Relaxed structures: amorphous SiO2/HfO2 with an oxide layer of 75% Ag and 25% Sc

Each slab has the added oxide between SiO2 below and HfO2 above. Learned potentials melted, quenched and relaxed it. DFT then relaxed only its middle, for up to 12 steps.

A slab (Ag6Hf24O102Sc2Si24), relaxed in r2SCAN:
158
Lattice="10.5 0 0 0 10.5 0 0 0 29" pbc="T T F"
O 8.751 1.072 5.4
O 0.899 1.515 5.516
O 9.747 3.645 5.607
O 7.981 8.925 5.677
O 6.188 0.344 5.877
O 3.649 1.097 5.931
O 9.071 6.394 5.884
Si 9.928 2.061 5.987
Si 7.746 10.481 6.117
O 7.373 4.471 6.256
Si 8.949 4.845 6.389
Si 2.13 1.106 6.515
Si 8.864 7.868 6.559
O 10.311 8.581 6.638
Si 5.07 1.144 6.73
O 5.533 2.681 6.896
O 1.906 10.106 7.092
Si 6.373 3.944 7.407
O 9.815 1.931 7.616
O 2.064 2.247 7.648
O 8.029 0.079 7.723
O 5.334 5.141 7.747
Si 0.784 9.171 7.775
O 9.45 4.824 7.946
O 8.181 7.773 8.044
O 4.922 0.519 8.23
O 1.421 7.861 8.46
Si 9.256 0.728 8.555
O 7.304 3.575 8.7
O 10.433 10.126 8.787
O 3.167 4.187 8.897
Si 4.35 5.271 9.016
Si 2.384 2.801 9.112
O 3.718 6.763 9.095
Si 8.465 4.613 9.236
Si 2.114 7.051 9.635
Si 7.903 7.489 9.586
O 7.62 5.909 9.665
Si 4.666 0.704 9.843
O 1.242 5.688 9.775
O 3.278 1.624 9.917
O 8.966 1.207 10.046
O 1.155 3.093 10.089
O 9.332 7.837 10.226
O 6.62 8.284 10.161
O 5.059 4.933 10.424
O 4.371 9.693 10.431
O 9.46 4.358 10.509
Si 0.588 4.498 10.657
O 5.778 1.364 10.836
O 1.545 7.964 10.931
Si 5.345 8.551 11.151
Si 10.438 8.205 11.331
O 4.497 7.222 11.528
Ag 1.951 0.316 11.556
Si 9.402 0.746 11.574
O 10.203 9.79 11.573
Si 5.103 5.708 11.863
O 10.386 1.809 12.225
O 1.031 4.873 12.177
O 7.95 0.61 12.263
Si 6.623 1.566 12.276
O 6.627 5.952 12.321
O 10.077 7.094 12.469
O 5.88 9.125 12.531
O 7.007 3.08 12.606
O 4.191 4.932 12.953
Sc 7.774 4.778 13.29
Si 0.351 5.887 13.254
O 5.769 0.966 13.547
Ag 1.185 1.725 13.802
O 9.797 4.956 14.044
Si 5.753 9.868 13.961
Ag 3.605 3.141 14.068
O 0.435 9.388 14.127
O 1.228 6.706 14.354
O 4.353 9.616 14.713
Ag 4.604 5.953 14.759
O 6.989 9.302 14.844
O 7.633 5.793 15.006
Si 0.515 8.08 15.023
O 2.605 1.554 15.299
O 9.572 7.552 15.627
Ag 10.267 0.244 15.68
Hf 7.41 7.696 15.921
Sc 3.059 10.182 15.979
Hf 9.354 5.351 16.147
O 5.535 7.104 16.218
O 1.553 8.478 16.239
O 9.341 3.436 16.514
Ag 1.919 2.581 17.217
O 7.964 5.937 17.489
O 0.404 6.017 17.531
O 3.955 0.734 17.556
O 10.357 0.989 17.673
O 7.045 8.499 17.746
O 3.618 8.765 17.717
O 7.234 0.832 17.79
O 3.513 6.238 17.872
Hf 1.921 7.458 17.974
Hf 5.478 1.987 18.102
Hf 8.761 2.269 18.058
Hf 5.218 7.584 18.137
O 6.973 3.371 18.323
O 4.349 3.559 18.255
O 1.766 3.876 19.076
Hf 7.491 5.127 19.249
O 1.676 9.049 19.172
O 9.214 3.789 19.316
Hf 3.469 4.873 19.337
O 9.163 9.112 19.264
Hf 7.379 9.906 19.285
Hf 3.574 10.203 19.325
Hf 0.203 5.108 19.391
Hf 0.158 10.41 19.376
O 5.583 6.084 19.593
O 5.391 9.076 19.57
O 2.01 0.968 19.841
O 8.9 1.11 19.845
O 5.299 1.169 19.828
O 1.878 6.385 19.836
O 9.022 6.279 19.903
O 0.216 5.137 21.474
O 3.708 5.13 21.471
O 7.21 5.131 21.469
O 0.209 10.386 21.469
O 3.71 10.382 21.466
O 7.214 10.38 21.467
O 0.212 2.414 21.66
O 3.711 2.407 21.663
O 7.213 2.407 21.663
O 0.213 7.663 21.663
O 3.711 7.656 21.665
O 7.213 7.657 21.664
Hf 1.959 1.296 21.949
Hf 5.461 1.294 21.951
Hf 8.963 1.295 21.952
Hf 1.961 6.544 21.957
Hf 5.461 6.543 21.954
Hf 8.964 6.546 21.953
Hf 0.213 3.88 23.055
Hf 3.711 3.879 23.054
Hf 7.212 3.878 23.052
Hf 0.213 9.133 23.053
Hf 3.713 9.13 23.051
Hf 7.214 9.13 23.052
O 1.962 5.173 23.434
O 5.46 5.172 23.427
O 8.959 5.172 23.424
O 1.96 10.425 23.422
O 5.461 10.422 23.423
O 8.96 10.423 23.427
O 1.96 2.731 23.478
O 5.462 2.73 23.477
O 8.964 2.731 23.48
O 1.962 7.984 23.481
O 5.463 7.982 23.477
O 8.963 7.981 23.48

A slab (Ag6Hf24O102Sc2Si24), relaxed in r2SCAN:
158
Lattice="10.5 0 0 0 10.5 0 0 0 29" pbc="T T F"
O 8.5 3.417 5.048
O 6.526 1.433 5.566
Si 7.221 2.867 5.967
O 3.839 0.305 6.136
O 5.876 3.805 6.18
Si 9.366 3.855 6.437
Si 5.399 0.698 6.532
O 9.153 5.465 6.589
O 0.466 3.497 6.657
O 6.089 9.77 6.8
O 1.533 9.385 6.987
Si 2.679 0.043 7.283
O 8.234 2.994 7.319
O 3.312 3.668 7.28
O 7.688 7.738 7.378
O 1.906 1.447 7.515
Si 4.943 3.433 7.491
Si 1.785 3.06 7.582
O 5.182 1.82 7.722
Si 8.811 6.591 7.71
O 10.291 7.312 7.902
Si 6.584 8.789 7.967
Si 1.046 8.331 8.166
O 2.461 7.602 8.609
O 5.242 8.067 8.59
O 3.459 9.999 8.629
O 5.672 4.279 8.67
O 8.081 5.749 8.908
O 7.314 9.8 9.016
O 1.367 3.552 9.079
Si 3.756 8.474 9.161
O 0.505 9.265 9.38
Si 6.928 4.804 9.606
O 7.626 3.5 10.26
O 8.858 8.34 10.486
Si 7.544 9.26 10.534
Si 1.133 3.827 10.653
O 10.081 4.216 10.79
O 6.339 5.698 10.834
O 3.69 8.314 10.758
Si 10.38 8.751 10.763
O 6.402 8.291 11.056
O 1.917 5.194 11.231
O 0.65 7.456 11.226
Si 8.793 3.422 11.395
O 9.357 1.894 11.52
O 1.691 2.633 11.595
O 7.715 10.455 11.616
O 10.359 9.99 11.819
Si 6.505 6.896 11.915
Ag 2.824 0.864 12.064
Ag 3.763 4.34 12.122
Si 9.131 0.494 12.239
Si 1.251 6.365 12.244
Si 3.797 7.956 12.324
O 5.074 7.042 12.731
O 8.347 3.955 12.809
O 2.538 7.136 12.884
Ag 6.228 1.429 12.988
O 7.669 6.899 12.999
O 3.901 9.456 12.998
O 5.317 3.447 13.079
O 0.239 5.785 13.302
Ag 1.444 3.175 13.691
O 9.098 0.547 13.838
Ag 1.018 0.358 14.037
Sc 8.899 5.348 14.079
Si 5.644 3.974 14.581
O 6.572 5.295 14.608
Si 4.119 9.755 14.657
O 5.163 0.446 14.807
O 7.669 9.024 14.877
Hf 6.685 7.292 15.108
O 2.653 10.121 15.238
O 9.83 3.944 15.31
O 4.21 4.317 15.341
O 4.691 8.376 15.288
Si 8.719 10.179 15.289
O 6.411 2.794 15.361
O 1.816 3.417 15.849
O 10.182 9.644 15.758
O 8.5 6.627 15.851
O 7.986 0.78 16.182
Si 3.391 3.506 16.473
Si 0.373 3.957 16.527
Hf 6.023 1.201 16.6
Ag 8.085 3.621 16.782
O 4.111 2.148 16.893
O 5.863 6.802 16.88
O 2.381 7.843 16.948
Sc 1.472 9.629 16.853
O 0.443 5.475 17.166
O 5.869 9.767 17.365
Hf 4.425 8.31 17.487
O 0.001 2.939 17.708
Hf 9.194 6.902 17.721
O 3.053 4.435 17.784
O 3.202 10.012 18.035
O 6.428 4.051 18.167
O 0.167 0.185 18.288
Hf 1.994 6.32 18.314
O 8.591 8.663 18.426
O 6.701 1.277 18.573
O 3.905 6.726 18.674
Hf 6.005 6.024 18.772
O 0.417 7.587 18.782
O 8.045 5.997 18.935
O 5.93 8.008 19.183
Hf 6.849 9.762 19.237
Hf 10.367 1.927 19.378
Hf 3.327 0.608 19.67
O 1.908 2.303 19.684
Hf 6.65 2.917 19.738
Hf 10.25 9.285 19.685
O 4.567 2.291 19.771
O 8.645 2.764 19.829
Hf 3.271 3.828 19.788
O 1.819 5.273 20.077
O 5.117 4.852 20.216
O 5.083 10.318 20.224
O 8.674 10.454 20.216
O 1.529 10.251 20.287
O 3.338 3.772 21.848
O 10.341 3.779 21.846
O 3.34 9.024 21.839
O 6.84 9.027 21.843
O 10.339 9.029 21.847
O 6.835 3.776 21.85
O 3.341 1.05 22.041
O 6.842 1.055 22.036
O 10.341 1.055 22.033
O 3.339 6.298 22.035
O 6.841 6.302 22.038
O 10.338 6.306 22.044
Hf 1.587 5.187 22.33
Hf 5.09 5.183 22.329
Hf 8.59 5.189 22.331
Hf 1.59 10.437 22.325
Hf 5.091 10.437 22.325
Hf 8.591 10.438 22.326
Hf 3.34 2.521 23.432
Hf 6.841 2.52 23.431
Hf 10.341 2.522 23.428
Hf 3.341 7.771 23.422
Hf 6.841 7.774 23.426
Hf 10.341 7.776 23.432
O 1.586 3.814 23.804
O 5.086 3.816 23.808
O 8.592 3.814 23.801
O 5.09 6.624 23.849
O 1.592 9.066 23.798
O 5.089 9.066 23.797
O 8.589 9.068 23.799
O 1.589 1.372 23.854
O 5.093 1.374 23.853
O 8.591 1.373 23.854
O 1.592 6.625 23.855
O 8.588 6.626 23.86

A slab (Ag6Hf24O102Sc2Si24), relaxed in r2SCAN:
158
Lattice="10.5 0 0 0 10.5 0 0 0 28" pbc="T T F"
O 1.021 2.878 5.249
O 8.848 3.365 5.229
O 9.662 0.844 5.379
O 3.728 3.622 5.414
O 1.872 5.429 5.436
O 8.934 8.699 5.376
O 8.555 5.945 5.458
O 5.6 1.878 5.717
O 6.349 4.383 5.711
Si 10.038 2.383 5.769
Si 2.183 3.877 5.844
Si 7.954 4.515 5.975
O 3.03 7.819 6.063
Si 8.817 10.15 6.111
Si 5.149 3.364 6.163
Si 9.135 7.288 6.178
O 4.617 9.996 6.231
O 7.244 10.468 6.228
Si 1.817 6.752 6.391
O 0.26 7.228 6.356
Si 5.798 0.552 6.608
Si 4.233 8.568 6.898
O 5.679 7.827 7.093
O 10.024 2.492 7.397
O 2.139 3.711 7.465
O 8.223 7.359 7.537
O 8.171 4.303 7.59
O 9.385 9.998 7.612
O 4.959 3.397 7.79
O 2.187 6.271 7.902
O 5.723 0.973 8.19
Si 9.48 3.697 8.339
Si 6.803 7.678 8.262
O 0.044 4.913 8.441
O 3.749 8.803 8.412
O 1.15 9.013 8.41
Si 1.66 4.864 8.498
Si 10.202 9.527 8.894
Si 5.396 2.43 8.989
O 6.399 6.249 9.133
Si 2.481 9.165 9.326
O 6.852 8.809 9.393
O 2.684 0.254 9.555
O 10.485 0.335 9.77
O 9.25 3.085 9.814
O 6.397 3.495 9.797
O 9.364 8.516 9.867
O 2.29 4.734 9.969
O 4.252 2.206 10.103
Si 6.6 5.075 10.235
Si 2.97 1.37 10.621
Si 7.97 9.004 10.607
O 2.446 8.311 10.678
O 1.663 2.356 10.801
O 8.093 5.168 10.89
Ag 4.017 6.942 11
O 7.972 0.038 11.088
Si 1.625 3.933 11.203
Si 9.141 3.994 11.209
Sc 9.592 1.13 11.261
O 0.153 4.534 11.458
O 5.586 5.4 11.542
O 7.702 8.073 11.907
O 3.284 0.74 12.075
Ag 1.066 9.156 12.158
O 8.802 2.887 12.28
O 2.54 4.045 12.496
O 5.337 9.548 12.552
O 0.139 0.506 12.797
Si 5.551 5.246 13.207
Si 4.203 10.498 13.191
Ag 7.262 1.692 13.33
Hf 6.723 8.614 13.549
O 5.86 3.737 13.7
O 4.035 5.659 13.704
Ag 1.624 1.869 13.779
O 6.495 6.368 13.929
Si 2.713 4.73 13.961
O 3.318 9.397 13.989
O 4.763 1.155 14.157
O 7.417 10.251 14.399
O 1.393 5.347 14.535
Ag 9.716 0.854 14.633
O 3.055 3.422 14.951
O 1.286 8.006 15.033
Si 2.324 9.181 15.231
Hf 5.046 2.774 15.351
O 1.603 0.121 15.512
O 6.222 8.351 15.571
Ag 8.252 3.316 15.777
Hf 6.546 6.369 16.11
O 5.431 4.695 16.249
Sc 1.325 6.432 16.255
O 8.756 1.194 16.494
Hf 7.225 10.163 16.46
O 6.179 1.69 16.572
O 8.235 5.475 16.561
O 8.603 8.791 16.647
O 3.106 9.005 16.706
O 2.987 5.418 16.83
O 3.58 1.899 16.936
Hf 2.103 3.595 16.99
O 0.402 4.623 17.024
Hf 2.012 0.382 17.442
O 0.892 2.058 17.57
O 5.576 6.909 17.814
O 0.218 7.03 17.855
O 5.762 10.047 17.942
Hf 9.418 5.324 18.215
Hf 9.556 1.529 18.301
Hf 4.441 5.16 18.299
Hf 4.376 8.546 18.317
Hf 9.555 8.594 18.326
O 0.396 10.177 18.294
Hf 5.024 1.574 18.36
O 5.514 3.439 18.607
O 8.774 3.395 18.715
O 2.909 3.699 18.786
O 8.342 10.454 18.794
O 3.284 6.957 18.897
O 8.363 6.964 18.866
O 3.384 10.469 18.858
O 9.623 1.695 20.445
O 9.624 5.19 20.449
O 9.624 8.695 20.447
O 4.376 1.697 20.465
O 4.374 5.196 20.464
O 4.377 8.691 20.463
O 7.095 1.691 20.648
O 7.095 5.192 20.642
O 7.096 8.691 20.639
O 1.848 1.694 20.652
O 1.85 5.19 20.654
O 1.851 8.695 20.654
Hf 2.966 3.442 20.95
Hf 8.213 3.442 20.927
Hf 2.967 6.943 20.947
Hf 8.214 6.941 20.927
Hf 2.965 10.444 20.946
Hf 8.212 10.441 20.926
Hf 0.371 1.691 22.035
Hf 5.631 1.69 22.046
Hf 0.376 5.189 22.037
Hf 5.631 5.191 22.043
Hf 0.375 8.692 22.034
Hf 5.633 8.689 22.042
O 4.337 3.446 22.423
O 9.581 3.441 22.402
O 4.335 6.943 22.423
O 9.582 6.942 22.401
O 4.335 10.444 22.418
O 9.579 10.447 22.4
O 1.523 3.439 22.471
O 6.779 3.442 22.46
O 1.522 6.942 22.464
O 6.78 6.941 22.458
O 1.521 10.442 22.467
O 6.779 10.436 22.46

A slab (Ag6Hf24O102Sc2Si24), relaxed in r2SCAN:
158
Lattice="10.5 0 0 0 10.5 0 0 0 29" pbc="T T F"
O 0.058 4.29 5.4
O 0.013 8.662 5.392
O 9.067 2.102 5.508
O 8.322 10.027 5.47
O 1.52 6.485 5.642
O 8.272 7.332 5.665
O 2.578 8.879 5.731
O 6.614 1.457 5.789
O 2.605 4.09 5.765
O 8.034 4.657 5.862
Si 9.034 8.709 6.041
Si 8.101 0.973 6.144
Si 9.26 3.594 6.069
Si 1.323 4.971 6.139
Si 1.286 8.006 6.12
O 4.25 2.17 6.249
O 4.821 10.1 6.155
O 4.728 7.453 6.286
Si 5.319 1.043 6.645
O 4.949 4.838 6.587
Si 3.943 8.838 6.582
Si 3.852 3.66 6.677
Si 8.076 6.075 6.669
Si 5.199 6.271 7.292
O 6.773 6.34 7.553
O 9.481 3.463 7.686
O 1.049 8.034 7.732
O 9.126 8.83 7.666
O 8.233 0.871 7.767
O 1.112 4.947 7.767
O 9.29 6.03 7.75
O 5.707 0.946 8.235
O 3.523 3.583 8.237
O 3.565 8.89 8.161
Si 10.117 4.784 8.39
O 4.507 6.543 8.739
Si 10.39 8.672 8.668
Si 7.152 0.854 8.986
O 1.491 1.993 9.014
O 0.386 10.096 9.348
Si 2.897 2.694 9.371
Si 3.747 7.847 9.401
O 7.435 2.174 9.887
O 9.949 7.749 9.897
O 10.126 4.678 10.001
O 7.21 10.075 9.987
Si 0.759 0.975 10.099
O 3.908 1.651 10.141
O 2.398 7.497 10.14
O 4.823 8.458 10.475
O 9.908 1.649 10.676
Ag 2.319 5.504 10.71
O 2.517 3.425 10.829
Si 8.436 2.101 11.163
O 1.8 0.923 11.407
Si 3.08 1.966 11.545
Si 9.723 7.794 11.488
Si 9.613 4.789 11.556
Si 7.398 9.917 11.599
O 8.494 3.607 11.798
O 9.077 6.308 11.788
O 8.599 8.886 11.882
O 7.814 0.92 12.122
Si 4.914 8.171 12.057
O 0.603 8.238 12.222
O 5.418 6.7 12.444
Ag 4.638 4.763 12.522
O 6.095 9.358 12.482
O 0.257 4.559 12.668
O 3.437 8.509 12.738
O 3.968 2.269 12.772
Si 1.94 7.938 13.105
O 2.086 6.308 13.227
Si 0.786 5.508 13.92
Ag 7.148 6.471 14.074
Ag 6.276 3.186 14.371
O 10.21 6.619 14.361
O 1.708 8.512 14.618
Ag 3.541 2.781 14.792
Sc 6.193 9.922 14.795
O 4.194 10.397 14.91
O 7.086 1.189 15.018
O 1.377 4.627 15.105
O 8.055 8.44 15.122
Ag 4.576 5.448 15.163
O 5.297 8.039 15.255
Hf 3.524 8.75 15.668
Hf 10.058 8.028 15.825
O 3.353 3.614 16.66
O 5.933 5.964 16.758
O 3.235 6.614 16.831
Sc 6.987 7.754 16.774
O 0.554 9.664 16.806
O 0.904 2.214 16.907
O 5.914 3.007 16.88
O 8.451 6.093 16.909
O 6.354 9.973 16.915
Hf 7.227 1.373 17.009
Hf 1.807 5.091 17.005
O 0.551 6.754 16.978
O 8.488 3.098 17.135
O 3.478 9.732 17.426
Hf 1.859 0.636 17.461
Hf 7.234 4.632 17.527
O 8.889 8.288 17.68
O 8.925 0.745 17.853
O 0.201 4.554 18.183
Hf 4.404 3.108 18.274
Hf 10.035 2.57 18.351
O 5.713 8.016 18.458
Hf 4.37 6.458 18.635
Hf 9.75 6.439 18.651
Hf 9.919 9.641 18.727
Hf 5.08 9.903 18.719
O 6.03 1.247 18.833
O 3.115 1.685 18.768
O 2.988 4.737 18.949
O 5.638 4.559 18.974
O 0.788 0.657 19.1
O 8.143 5.022 19.281
O 0.462 8.1 19.329
O 3.121 7.553 19.554
O 8.768 2.277 20.068
O 0.791 2.85 20.244
O 3.798 10.324 20.289
O 0.467 5.938 20.397
O 8.78 7.145 20.465
O 8.952 9.976 20.521
O 5.363 6.359 20.581
O 6.267 9.733 20.663
Hf 1.871 4.528 20.827
Hf 6.855 4.841 20.848
Hf 7.297 1.079 20.93
Hf 2.156 1.183 20.862
O 6.16 2.919 21.003
Hf 1.763 7.79 21.084
O 1.305 9.758 21.199
O 3.183 3.079 21.354
Hf 7.434 8.262 21.61
Hf 9.854 2.764 21.773
O 2.799 5.985 21.833
O 8.488 4.259 21.894
Hf 9.643 6.072 21.99
Hf 4.642 9.899 22.066
Hf 10.027 10.043 22.231
O 7.365 6.335 22.296
O 3.346 8.312 22.291
O 8.677 1.22 22.438
O 0.675 1.314 22.383
Hf 4.769 2.669 22.436
O 0.451 4.452 22.416
Hf 4.653 6.572 22.396
O 0.226 7.732 22.476
O 3.448 0.961 22.595
O 5.961 0.98 22.556
O 5.731 8.285 22.829
O 5.1 4.619 22.91
O 8.493 9.02 23.003

A slab (Ag6Hf24O102Sc2Si24), relaxed in r2SCAN:
158
Lattice="10.5 0 0 0 10.5 0 0 0 29" pbc="T T F"
O 4.976 3.59 5.489
O 7.311 4.863 5.541
O 5.118 6.359 5.549
O 6.064 8.851 5.601
O 5.819 0.955 5.69
O 8.28 0.032 5.822
O 8.697 2.614 5.795
O 0.345 1.408 5.868
O 3.318 1.573 5.967
Si 5.746 4.946 6.005
Si 4.845 2.131 6.241
O 3.46 8.271 6.204
Si 6.719 10.214 6.226
O 9.864 5.05 6.298
Si 5.002 7.804 6.279
Si 9.296 1.217 6.371
Si 8.514 4.124 6.353
Si 1.825 1.175 6.545
O 1.703 10.051 6.551
O 1.164 7.209 6.756
Si 2.095 8.552 7.031
Si 0.31 5.913 7.33
O 5.679 4.941 7.638
O 1.847 2.175 7.833
O 5.481 2.404 7.751
O 7.958 3.794 7.849
O 5.318 7.782 7.879
O 6.62 9.999 7.863
O 9.252 0.925 8.001
O 1.253 4.799 8.063
Si 6.4 3.652 8.322
O 9.771 6.56 8.356
O 2.117 8.838 8.63
Si 1.799 3.466 8.812
Si 5.643 9.071 8.812
O 8.858 8.914 9.03
O 4.357 10.012 9.13
Si 9.104 0.002 9.309
O 3.222 3.915 9.511
Si 9.37 7.468 9.617
Si 2.846 9.861 9.704
O 6.487 3.587 9.884
O 2.489 0.902 10.017
O 0.904 2.959 10.088
O 7.969 0.718 10.217
O 6.168 8.579 10.249
O 0.002 10.392 10.157
O 8.423 6.596 10.579
O 0.136 7.779 10.605
Si 1.748 1.921 11.044
Si 3.362 4.152 11.142
Si 0.617 9.222 11.135
O 2.248 9.195 11.09
Si 6.335 3.752 11.453
O 2.47 5.395 11.611
O 4.865 4.361 11.696
Si 7.539 0.937 11.764
O 2.893 2.76 11.819
Si 6.1 8.691 11.894
O 6.58 2.241 12.034
O 7.356 4.785 12.094
Si 8.019 6.27 12.141
O 0.907 1.325 12.229
O 6.758 10.135 12.254
Ag 3.441 7.041 12.423
Ag 0.625 5.763 12.535
O 6.963 7.454 12.479
O 4.641 8.708 12.549
O 8.875 1.226 12.616
O 0.025 9.524 12.614
Si 10.281 0.584 13.104
O 9.182 6.162 13.276
O 8.4 9.804 14.507
O 0.032 0.966 14.619
Ag 6.574 2.116 14.63
Ag 9.847 8.339 14.724
Ag 2.432 5.798 14.793
Ag 4.33 9.029 14.843
O 8.18 3.742 14.859
Sc 9.428 5.388 15.383
O 0.591 6.832 15.434
O 6.128 0.107 15.518
O 6.55 7.887 15.475
Si 7.252 9.369 15.486
Hf 9.36 2.316 15.556
O 0.156 3.815 15.585
O 7.664 2.149 17.122
O 7.593 5.511 17.111
O 7.693 9.421 17.097
O 2.273 5.556 17.16
O 2.315 9.107 17.154
O 10.195 1.889 17.322
O 2.224 2.002 17.28
O 5.098 2.174 17.334
O 5.066 5.553 17.256
O 10.169 5.604 17.368
O 5.115 9.081 17.439
O 10.325 9.11 17.365
Hf 6.25 7.249 17.451
Hf 1.015 7.326 17.475
Sc 1.088 3.841 17.588
Hf 1.148 0.284 17.688
Hf 6.237 0.423 17.659
Hf 6.324 3.873 17.651
Hf 3.605 2.112 18.799
Hf 3.62 5.576 18.773
Hf 8.867 5.613 18.843
O 7.739 7.412 18.823
Hf 3.641 9.025 18.812
Hf 8.935 9.136 18.807
Hf 8.908 2.1 18.896
O 2.479 7.314 18.967
O 2.509 0.282 19.131
O 7.73 0.393 19.087
O 2.542 3.844 19.05
O 7.716 3.839 19.08
O 5.015 7.272 19.231
O 10.257 7.339 19.248
O 10.301 0.339 19.298
O 4.992 0.385 19.271
O 10.254 3.794 19.252
O 5.06 3.872 19.259
O 3.873 2.086 20.947
O 9.124 2.082 20.946
O 3.875 5.579 20.941
O 9.123 5.584 20.941
O 3.873 9.095 20.939
O 9.121 9.094 20.938
O 1.148 2.084 21.145
O 6.399 2.081 21.135
O 1.145 5.581 21.139
O 6.397 5.577 21.142
O 1.146 9.086 21.135
O 6.395 9.081 21.139
Hf 0.03 0.334 21.43
Hf 5.28 0.331 21.427
Hf 0.032 3.831 21.433
Hf 5.28 3.828 21.432
Hf 0.033 7.334 21.425
Hf 5.286 7.329 21.429
Hf 2.617 2.083 22.532
Hf 7.863 2.079 22.528
Hf 2.618 5.581 22.524
Hf 7.868 5.578 22.527
Hf 2.617 9.086 22.523
Hf 7.868 9.083 22.524
O 3.906 0.334 22.901
O 9.155 0.331 22.902
O 3.908 3.833 22.905
O 9.156 3.833 22.901
O 1.471 7.334 22.947
O 3.91 7.335 22.894
O 9.16 7.335 22.895
O 1.464 0.331 22.956
O 6.713 0.331 22.953
O 1.467 3.835 22.959
O 6.716 3.827 22.957
O 6.721 7.329 22.953

A slab (Ag6Hf24O102Sc2Si24), relaxed in r2SCAN:
158
Lattice="10.5 0 0 0 10.5 0 0 0 29" pbc="T T F"
O 4.485 0.013 5.002
O 4.401 7.62 5.064
O 4.502 2.638 5.548
O 2.312 8.982 5.642
Si 3.951 9.093 5.601
O 3.802 5.15 5.744
Si 5.057 1.201 5.999
O 6.688 1.162 6.164
Si 4.222 6.594 6.345
O 2.048 3.235 6.376
Si 3.596 3.694 6.392
O 0.42 6.954 6.779
Si 1.615 8.083 6.851
O 10.227 4.294 7.002
O 8.996 0.065 7.051
O 5.656 6.439 7.088
O 4.698 9.013 7.064
O 8.428 6.353 7.277
O 2.917 7.122 7.26
Si 7.608 0.792 7.48
O 4.47 0.941 7.516
Si 0.862 3.185 7.476
Si 9.959 5.845 7.518
O 0.477 1.61 7.659
O 0.916 9.347 7.652
Si 10.395 0.1 7.913
O 4.059 3.789 7.94
Si 6.963 6.134 7.98
Si 5.059 10.08 8.212
O 6.933 4.547 8.27
O 8.03 2.126 8.351
O 6.671 10.283 8.379
O 1.39 3.783 8.903
Si 5.402 3.924 8.915
O 10.304 5.84 9.101
O 6.744 7.125 9.193
O 10.12 0.159 9.523
O 5.816 2.468 9.521
O 4.685 9.745 9.732
Si 7.398 2.242 9.855
Si 0.978 5.083 9.928
O 8.638 8.677 10.03
O 4.865 4.769 10.193
O 2.187 6.123 10.18
Ag 1.631 1.832 10.447
Si 7.615 7.514 10.472
O 7.782 0.846 10.582
Si 8.954 10.198 10.56
O 7.884 3.535 10.684
O 8.235 6.176 11.118
Si 5.088 9.101 11.205
O 0.446 4.519 11.342
O 3.894 8.033 11.284
O 6.527 8.209 11.438
Si 2.729 6.946 11.518
Si 4.712 4.676 11.838
Si 7.747 4.753 11.764
O 1.479 7.757 12.123
O 9.304 10.034 12.097
O 1.521 0.483 12.164
O 6.248 4.955 12.345
O 3.571 5.751 12.303
O 4.27 3.217 12.378
O 5.473 10.119 12.361
Si 10.417 4.315 12.91
O 8.773 4.362 12.931
O 0.319 2.762 13.191
Hf 0.379 9.126 13.168
Si 1.28 1.459 13.449
Hf 7.346 9.361 13.454
O 9.132 8.204 13.787
Si 4.173 2.727 13.981
O 0.336 5.442 13.956
O 2.67 2.013 14.08
O 5.212 1.53 14.31
Ag 4.101 10.033 14.283
O 0.431 0.388 14.355
O 7.69 0.381 14.575
O 6.257 8.372 14.615
O 1.04 8.136 14.789
O 4.395 3.997 14.925
Ag 2.424 5.196 14.889
Hf 9.735 6.784 15.379
O 3.72 8.239 15.396
Ag 6.821 4.524 15.541
Sc 9.388 1.383 15.567
O 7.813 6.598 15.898
Si 2.205 8.226 15.962
Hf 6.208 1.042 16.057
O 0.361 2.49 16.234
O 7.653 2.421 16.354
Hf 5.722 7.663 16.467
Ag 2.461 1.436 16.686
O 9.834 5.191 16.707
O 1.931 6.871 16.797
O 1.793 9.545 16.842
O 4.788 2.077 16.913
O 9.271 0.217 17.019
O 2.466 4.131 16.994
O 5.316 5.685 17.048
O 9.814 7.871 17.062
O 6.138 9.798 17.136
Hf 4.324 3.97 17.538
Hf 0.605 3.822 17.69
O 4.218 7.786 17.992
Hf 0.034 9.624 18.018
Hf 8.659 6.344 18.101
O 6.936 7.547 18.162
Ag 3.658 9.997 18.24
Sc 7.868 2.855 18.352
O 7.553 4.778 18.558
Hf 2.236 6.801 18.779
O 9.726 2.771 18.913
O 0.517 5.561 18.999
O 6.841 1.332 19.1
O 3.662 5.282 19.144
Hf 6.982 9.761 19.174
O 1.708 3.069 19.332
O 4.675 3.064 19.397
Hf 5.325 6.702 19.402
O 0.946 8.194 19.384
O 8.91 9.494 19.399
O 0.815 0.293 19.524
O 4.048 0.519 20.025
O 9.031 6.911 20.059
O 3.552 7.428 20.397
O 6.263 8.271 20.368
Hf 0.334 2.047 20.529
Hf 3.092 3.798 20.686
Hf 5.601 1.879 20.874
O 6.217 5.834 21.01
Hf 10.336 9.06 21.033
Hf 10.436 5.601 21.059
O 6.506 10.475 21.177
O 1.961 5.345 21.322
Hf 2.865 0.254 21.556
O 10.055 3.679 21.603
Hf 7.727 7.297 21.638
O 10.013 0.511 21.699
O 2.112 2.182 21.729
O 4.747 3.806 21.831
O 7.534 2.386 21.894
O 1.579 9.309 21.86
O 0.493 7.22 22.108
Hf 2.584 7.378 22.112
O 8.79 5.719 22.344
O 8.669 8.977 22.255
O 4.581 0.997 22.38
Hf 8.303 0.635 22.815
O 3.701 9.111 22.812
Hf 5.621 9.562 22.794
Hf 5.388 5.519 22.854
Hf 8.427 3.762 23.029
O 6.186 7.59 22.964
O 3.634 6.251 23.356
O 6.773 4.521 23.828
O 9.025 2.106 23.933
O 6.861 10.443 23.984
